Relaxed surfaces of TiZr2N3 (P-3m1)

Miller indices refer to the conventional cell with roughly a = 3.2 Å, c = 7.8 Å. A slab's termination, or an adsorbate's site, needn't be the most stable one. Unless it was free, the lattice is the bulk crystal's, which may come from another functional.

A (10-12) slab (12 N, 4 Ti and 8 Zr atoms), relaxed in r2SCAN:
24
Lattice="3.171 0 0 0 9.4801 0 0 0 21.84" pbc="T T F"
N 0 3.161 7.486
N 0 9.374 7.52
Zr 1.586 1.502 7.593
N 0 6.385 7.604
Zr 1.586 4.813 7.67
Ti 1.586 7.856 7.784
N 1.586 1.565 9.709
N 1.586 4.811 9.801
N 1.586 7.779 9.757
Zr 0 9.415 9.825
Zr 0 3.184 9.851
Ti 0 6.296 9.865
Zr 1.586 1.589 12.015
Ti 1.586 4.709 11.975
N 0 6.194 12.039
Zr 1.586 7.821 11.989
N 0 3.226 12.083
N 0 9.44 12.131
Ti 0 3.149 14.056
Zr 0 0.023 14.247
N 1.586 4.62 14.236
Zr 0 6.192 14.17
N 1.586 1.631 14.32
N 1.586 7.844 14.354

A (10-12) slab with F added as an adsorbate (1 F, 24 N, 8 Ti and 16 Zr atoms), relaxed in r2SCAN with the first 24 atoms held:
49
Lattice="6.3421 0 0 0 9.4801 0 0 0 21.84" pbc="T T F"
N 0 3.161 6.236
N 3.171 3.161 6.236
Zr 1.586 1.502 6.343
Zr 4.757 1.502 6.343
N 0 9.374 6.27
N 3.171 9.374 6.27
Zr 1.586 4.813 6.42
Zr 4.757 4.813 6.42
N 0 6.385 6.354
N 3.171 6.385 6.354
Ti 1.586 7.856 6.534
Ti 4.757 7.856 6.534
N 1.586 1.565 8.459
N 4.757 1.565 8.459
N 1.586 7.779 8.507
N 4.757 7.779 8.507
Zr 0 3.184 8.601
Zr 3.171 3.184 8.601
N 1.586 4.811 8.551
N 4.757 4.811 8.551
Ti 0 6.296 8.615
Ti 3.171 6.296 8.615
Zr 0 9.415 8.575
Zr 3.171 9.415 8.575
Ti 1.586 4.706 10.714
Ti 4.756 4.706 10.714
Zr 1.57 7.837 10.735
Zr 4.772 7.837 10.735
Zr 1.569 1.56 10.757
Zr 4.773 1.56 10.757
N 0 3.218 10.83
N 3.171 3.207 10.833
N 0 6.194 10.786
N 3.171 6.204 10.794
N 0 9.435 10.912
N 3.171 9.435 10.886
Ti 0 3.146 12.798
Ti 3.171 3.163 12.79
Zr 0 6.182 12.914
Zr 3.171 6.178 12.91
Zr 3.171 0.016 12.997
N 1.586 1.619 13.023
N 4.756 1.619 13.023
N 1.586 4.613 12.978
N 4.756 4.613 12.978
N 1.594 7.831 13.052
N 4.748 7.831 13.052
Zr 0 0.025 13.279
F 0 9.436 15.233

A (10-12) slab with F added as an adsorbate (1 F, 24 N, 8 Ti and 16 Zr atoms), relaxed in r2SCAN with the first 24 atoms held:
49
Lattice="6.3421 0 0 0 9.4801 0 0 0 21.84" pbc="T T F"
N 0 3.161 6.236
N 3.171 3.161 6.236
Zr 1.586 1.502 6.343
Zr 4.757 1.502 6.343
N 0 9.374 6.27
N 3.171 9.374 6.27
Zr 1.586 4.813 6.42
Zr 4.757 4.813 6.42
N 0 6.385 6.354
N 3.171 6.385 6.354
Ti 1.586 7.856 6.534
Ti 4.757 7.856 6.534
N 1.586 1.565 8.459
N 4.757 1.565 8.459
N 1.586 7.779 8.507
N 4.757 7.779 8.507
Zr 0 3.184 8.601
Zr 3.171 3.184 8.601
N 1.586 4.811 8.551
N 4.757 4.811 8.551
Ti 0 6.296 8.615
Ti 3.171 6.296 8.615
Zr 0 9.415 8.575
Zr 3.171 9.415 8.575
Zr 1.586 1.558 10.734
Ti 1.586 4.703 10.725
Ti 4.757 4.714 10.673
Zr 1.586 7.834 10.723
Zr 4.757 1.559 10.786
N 3.176 3.215 10.824
N 6.337 3.215 10.824
N 3.174 6.198 10.78
N 6.34 6.198 10.78
Zr 4.757 7.848 10.754
N 0.002 9.436 10.958
N 3.169 9.436 10.958
Ti 0.016 3.158 12.783
Ti 3.155 3.158 12.783
N 1.586 1.722 12.917
Zr 0 6.176 12.9
Zr 3.171 6.176 12.9
N 1.586 7.729 12.937
N 1.586 4.622 12.965
N 4.757 4.61 12.979
Zr 0.047 0.03 13.15
Zr 3.124 0.03 13.15
N 4.757 1.589 13.091
N 4.757 7.856 13.131
F 1.586 9.471 14.802
